Relaxed structures from a DFT study of SiICH2CHCH2 adsorbed on Ni/Si-terminated NiSi(111)

They can include metastable forms and reference structures, such as a clean host or a free molecule. Learned potentials proposed many of the starting structures, and made any amorphous part.

A slab (C3H5INi42Si49), relaxed in rev-vdW-DF2 with the first 51 atoms held:
100
Lattice="12.2077 0 0 -3.6401 9.4845 0 0 0 25" pbc="T T F"
Si 10.925 0.632 6
Si 5.643 3.794 6
Si 0.36 6.955 6
Ni 10.224 2.833 6.214
Ni 4.942 5.995 6.214
Ni -0.341 9.156 6.214
Si 5.426 0.475 6.349
Si 0.144 3.637 6.349
Si 7.069 6.798 6.349
Si 1.746 1.488 6.425
Si 8.671 4.65 6.425
Si 3.389 7.811 6.425
Ni 3.874 2.291 6.56
Ni -1.409 5.453 6.56
Ni 5.516 8.614 6.56
Si 8.455 1.331 6.774
Si 3.172 4.492 6.774
Si -2.11 7.654 6.774
Ni 6.365 2.25 7.511
Ni 1.083 5.412 7.511
Ni 8.008 8.573 7.511
Ni -0.119 1.743 7.78
Ni 6.806 4.905 7.78
Ni 1.523 8.066 7.78
Si 9.998 2.662 8.517
Si 4.716 5.824 8.517
Si -0.567 8.985 8.517
Ni 2.372 1.702 8.731
Ni 9.297 4.863 8.731
Ni 4.015 8.025 8.731
Si 6.102 0.357 8.942
Si 4.499 2.505 8.866
Si 0.82 3.518 8.942
Si -0.783 5.667 8.866
Si 7.745 6.68 8.942
Si 6.142 8.828 8.866
Ni 8.229 1.16 9.077
Ni 2.947 4.321 9.077
Ni -2.336 7.483 9.077
Si 0.603 0.2 9.291
Si 7.528 3.361 9.291
Si 2.246 6.522 9.291
Ni 10.721 1.119 10.028
Ni 5.438 4.28 10.028
Ni 0.156 7.441 10.028
Ni 4.236 0.612 10.296
Ni -1.046 3.773 10.296
Ni 5.879 6.934 10.296
Si 2.147 1.531 11.033
Si 9.072 4.692 11.033
Si 3.789 7.854 11.033
Ni 6.72 0.574 11.243
Ni 1.45 3.71 11.198
Ni 8.371 6.903 11.251
Si 8.87 1.306 11.433
Si 3.576 4.489 11.426
Si -0.089 5.537 11.441
Si -1.701 7.7 11.441
Si 5.154 2.372 11.486
Ni 0.429 0.039 11.624
Ni 7.306 3.157 11.578
Ni 2.035 6.328 11.579
Si 6.868 8.693 11.559
Si 1.364 8.549 11.738
Si -0.343 2.23 11.753
Si 6.596 5.374 11.757
Ni 4.492 6.281 12.542
Ni 9.738 3.119 12.55
Ni -0.758 9.46 12.615
Ni -1.964 5.741 12.76
Ni 3.24 2.553 12.915
Ni 4.984 8.889 12.891
Si 1.22 3.522 13.542
Si 6.572 0.222 13.639
Si 8.211 6.424 13.587
Ni 5.731 2.479 13.689
Ni 0.432 5.677 13.711
Ni -0.602 1.949 13.916
Si 7.854 3.166 13.943
Ni 6.417 4.977 13.942
Ni 1.199 8.111 13.889
Ni 7.589 8.736 13.885
Si 1.427 1.034 14.047
Si 4.228 4.359 14.029
Si 2.591 6.288 13.955
Si -1.021 7.511 13.998
Si 9.506 1.179 14.066
Si -1.171 4.139 14.249
Si 5.882 7.202 14.233
Si 4.264 0.867 14.314
Si -2.899 8.013 15.375
C 1.969 0.955 15.94
C 3.494 0.8 16.068
H 1.68 1.965 16.279
H 0.129 9.322 16.528
H 3.931 1.599 16.688
C -2.508 9.379 16.666
I 9.132 5.911 16.846
H 0.176 0.31 17.021
H -1.979 8.941 17.526

A slab (C3H5INi42Si49), relaxed in rev-vdW-DF2 with the first 51 atoms held:
100
Lattice="12.2077 0 0 -3.6401 9.4845 0 0 0 25" pbc="T T F"
Si 10.925 0.632 6
Si 5.643 3.794 6
Si 0.36 6.955 6
Ni 10.224 2.833 6.214
Ni 4.942 5.995 6.214
Ni -0.341 9.156 6.214
Si 5.426 0.475 6.349
Si 0.144 3.637 6.349
Si 7.069 6.798 6.349
Si 1.746 1.488 6.425
Si 8.671 4.65 6.425
Si 3.389 7.811 6.425
Ni 3.874 2.291 6.56
Ni -1.409 5.453 6.56
Ni 5.516 8.614 6.56
Si 8.455 1.331 6.774
Si 3.172 4.492 6.774
Si -2.11 7.654 6.774
Ni 6.365 2.25 7.511
Ni 1.083 5.412 7.511
Ni 8.008 8.573 7.511
Ni -0.119 1.743 7.78
Ni 6.806 4.905 7.78
Ni 1.523 8.066 7.78
Si 9.998 2.662 8.517
Si 4.716 5.824 8.517
Si -0.567 8.985 8.517
Ni 2.372 1.702 8.731
Ni 9.297 4.863 8.731
Ni 4.015 8.025 8.731
Si 6.102 0.357 8.942
Si 4.499 2.505 8.866
Si 0.82 3.518 8.942
Si -0.783 5.667 8.866
Si 7.745 6.68 8.942
Si 6.142 8.828 8.866
Ni 8.229 1.16 9.077
Ni 2.947 4.321 9.077
Ni -2.336 7.483 9.077
Si 0.603 0.2 9.291
Si 7.528 3.361 9.291
Si 2.246 6.522 9.291
Ni 10.721 1.119 10.028
Ni 5.438 4.28 10.028
Ni 0.156 7.441 10.028
Ni 4.236 0.612 10.296
Ni -1.046 3.773 10.296
Ni 5.879 6.934 10.296
Si 2.147 1.531 11.033
Si 9.072 4.692 11.033
Si 3.789 7.854 11.033
Ni 1.454 3.74 11.213
Ni 8.347 6.884 11.282
Ni 6.716 0.572 11.357
Si 5.181 2.385 11.432
Si 3.577 4.534 11.392
Si -1.707 7.632 11.419
Si 6.838 8.707 11.421
Si 8.875 1.344 11.457
Ni 7.33 3.144 11.534
Si -0.09 5.525 11.537
Ni 0.405 0.008 11.584
Ni 2.045 6.346 11.592
Si -0.272 2.243 11.775
Si 6.605 5.366 11.767
Si 1.295 8.533 11.763
Ni -0.807 9.44 12.511
Ni 9.8 3.141 12.626
Ni 4.419 6.291 12.642
Ni 3.302 2.562 12.784
Ni 4.958 8.882 12.776
Ni -1.985 5.755 12.892
Ni 5.818 2.505 13.615
Si 1.374 3.559 13.629
Ni 7.415 8.79 13.627
Si 8.146 6.548 13.683
Si 6.524 0.178 13.77
Si 7.892 3.495 13.813
Ni 0.544 5.753 13.779
Si 4.23 4.273 13.894
Ni 6.327 5.068 13.947
Ni 1.035 8.242 13.93
Si 0.964 0.008 13.956
Si 9.702 1.18 13.964
Ni -0.361 1.89 13.97
Si -1.101 7.555 14.061
Si 4.178 0.942 14.181
Si 2.676 6.718 14.172
Si -0.975 4.095 14.276
Si 5.771 7.308 14.29
Si 8.008 0.752 15.508
C 3.507 6.787 15.939
C 4.927 7.38 16.037
H 3.498 5.746 16.303
H 2.803 7.356 16.571
C 4.954 8.796 16.631
H 5.539 6.732 16.69
H 5.981 9.07 16.928
I 7.523 2.557 17.222
H 4.339 8.834 17.547

A slab (C3H5INi42Si49), relaxed in rev-vdW-DF2 with the first 51 atoms held:
100
Lattice="12.2077 0 0 -3.6401 9.4845 0 0 0 25" pbc="T T F"
Si 10.925 0.632 6
Si 5.643 3.794 6
Si 0.36 6.955 6
Ni 10.224 2.833 6.214
Ni 4.942 5.995 6.214
Ni -0.341 9.156 6.214
Si 5.426 0.475 6.349
Si 0.144 3.637 6.349
Si 7.069 6.798 6.349
Si 1.746 1.488 6.425
Si 8.671 4.65 6.425
Si 3.389 7.811 6.425
Ni 3.874 2.291 6.56
Ni -1.409 5.453 6.56
Ni 5.516 8.614 6.56
Si 8.455 1.331 6.774
Si 3.172 4.492 6.774
Si -2.11 7.654 6.774
Ni 6.365 2.25 7.511
Ni 1.083 5.412 7.511
Ni 8.008 8.573 7.511
Ni -0.119 1.743 7.78
Ni 6.806 4.905 7.78
Ni 1.523 8.066 7.78
Si 9.998 2.662 8.517
Si 4.716 5.824 8.517
Si -0.567 8.985 8.517
Ni 2.372 1.702 8.731
Ni 9.297 4.863 8.731
Ni 4.015 8.025 8.731
Si 6.102 0.357 8.942
Si 4.499 2.505 8.866
Si 0.82 3.518 8.942
Si -0.783 5.667 8.866
Si 7.745 6.68 8.942
Si 6.142 8.828 8.866
Ni 8.229 1.16 9.077
Ni 2.947 4.321 9.077
Ni -2.336 7.483 9.077
Si 0.603 0.2 9.291
Si 7.528 3.361 9.291
Si 2.246 6.522 9.291
Ni 10.721 1.119 10.028
Ni 5.438 4.28 10.028
Ni 0.156 7.441 10.028
Ni 4.236 0.612 10.296
Ni -1.046 3.773 10.296
Ni 5.879 6.934 10.296
Si 2.147 1.531 11.033
Si 9.072 4.692 11.033
Si 3.789 7.854 11.033
Ni 6.737 0.574 11.186
Ni 8.377 6.89 11.216
Ni 1.436 3.718 11.257
Si 8.869 1.342 11.41
Si 3.568 4.501 11.423
Si -0.116 5.537 11.449
Si -1.703 7.68 11.436
Si 5.175 2.379 11.474
Si 6.832 8.69 11.47
Ni 0.404 0.015 11.595
Ni 7.308 3.168 11.578
Ni 2.029 6.367 11.623
Si 1.336 8.576 11.74
Si -0.346 2.229 11.776
Si 6.634 5.395 11.789
Ni 9.739 3.138 12.538
Ni 4.515 6.277 12.534
Ni -0.829 9.418 12.68
Ni 4.938 8.923 12.819
Ni 3.279 2.583 12.865
Ni -1.968 5.788 12.862
Si 6.579 0.309 13.553
Si 1.228 3.333 13.649
Si 8.226 6.638 13.62
Ni 5.735 2.504 13.7
Ni 0.478 5.576 13.657
Ni 7.389 8.873 13.682
Ni -0.625 1.916 13.946
Ni 1.354 7.991 13.892
Si 9.434 1.217 14.044
Si 7.862 3.217 13.951
Si 4.275 4.34 14.028
Ni 6.446 5.026 13.975
Si 2.623 6.124 13.967
Si 0.922 0.29 14.055
Si -0.896 7.444 14.088
Si -1.129 4.101 14.233
Si 5.88 7.244 14.201
Si 4.212 0.912 14.282
C -2.246 9.276 15.847
C -1.525 7.916 15.892
Si 1.065 8.829 15.955
H -2.238 7.123 16.177
H 2.039 0.591 16.256
H -3.174 9.275 16.442
C -0.339 7.947 16.873
H 0.025 6.932 17.109
I 3 9.377 17.402
H -0.608 8.445 17.82

A slab (C3H5INi42Si49), relaxed in rev-vdW-DF2 with the first 51 atoms held:
100
Lattice="12.2077 0 0 -3.6401 9.4845 0 0 0 25" pbc="T T F"
Si 10.925 0.632 6
Si 5.643 3.794 6
Si 0.36 6.955 6
Ni 10.224 2.833 6.214
Ni 4.942 5.995 6.214
Ni -0.341 9.156 6.214
Si 5.426 0.475 6.349
Si 0.144 3.637 6.349
Si 7.069 6.798 6.349
Si 1.746 1.488 6.425
Si 8.671 4.65 6.425
Si 3.389 7.811 6.425
Ni 3.874 2.291 6.56
Ni -1.409 5.453 6.56
Ni 5.516 8.614 6.56
Si 8.455 1.331 6.774
Si 3.172 4.492 6.774
Si -2.11 7.654 6.774
Ni 6.365 2.25 7.511
Ni 1.083 5.412 7.511
Ni 8.008 8.573 7.511
Ni -0.119 1.743 7.78
Ni 6.806 4.905 7.78
Ni 1.523 8.066 7.78
Si 9.998 2.662 8.517
Si 4.716 5.824 8.517
Si -0.567 8.985 8.517
Ni 2.372 1.702 8.731
Ni 9.297 4.863 8.731
Ni 4.015 8.025 8.731
Si 6.102 0.357 8.942
Si 4.499 2.505 8.866
Si 0.82 3.518 8.942
Si -0.783 5.667 8.866
Si 7.745 6.68 8.942
Si 6.142 8.828 8.866
Ni 8.229 1.16 9.077
Ni 2.947 4.321 9.077
Ni -2.336 7.483 9.077
Si 0.603 0.2 9.291
Si 7.528 3.361 9.291
Si 2.246 6.522 9.291
Ni 10.721 1.119 10.028
Ni 5.438 4.28 10.028
Ni 0.156 7.441 10.028
Ni 4.236 0.612 10.296
Ni -1.046 3.773 10.296
Ni 5.879 6.934 10.296
Si 2.147 1.531 11.033
Si 9.072 4.692 11.033
Si 3.789 7.854 11.033
Ni 6.707 0.554 11.278
Ni 1.454 3.745 11.273
Ni 8.356 6.875 11.261
Si 8.846 1.309 11.416
Si 5.193 2.384 11.437
Si 3.598 4.519 11.405
Si -1.71 7.652 11.442
Ni 7.318 3.141 11.529
Si -0.127 5.554 11.479
Si 6.806 8.69 11.475
Ni 0.405 0.021 11.621
Si -0.247 2.253 11.635
Ni 2.015 6.324 11.587
Si 6.584 5.369 11.797
Si 1.322 8.534 11.779
Ni 9.738 3.07 12.579
Ni 4.466 6.303 12.565
Ni -0.803 9.43 12.598
Ni 3.334 2.588 12.772
Ni -1.996 5.715 12.871
Ni 4.95 8.97 12.939
Ni -0.449 1.576 13.627
Si 8.174 6.499 13.643
Si 6.569 0.237 13.701
Ni 5.782 2.498 13.668
Si 1.419 3.558 13.726
Ni 7.387 8.713 13.675
Si 7.852 3.42 13.788
Ni 0.392 5.597 13.758
Si 2.544 6.314 13.944
Si 4.202 4.357 14.009
Ni 6.346 5.054 14.01
Si -1.05 7.476 14.037
Ni 1.14 8.135 13.96
Si -2.699 9.29 14.137
Si 4.232 0.912 14.166
Si 9.606 1.204 14.151
Si -1.11 3.853 14.236
Si 5.812 7.24 14.261
Si 1.063 1.905 15.362
C 9.71 1.931 15.966
C 10.739 3.104 16.04
H 8.72 2.264 16.314
H 10.025 1.101 16.622
I 3.339 1.445 16.743
C -0.118 2.672 16.677
H 10.312 3.914 16.659
H 0.412 3.551 17.084
H -0.285 1.976 17.517
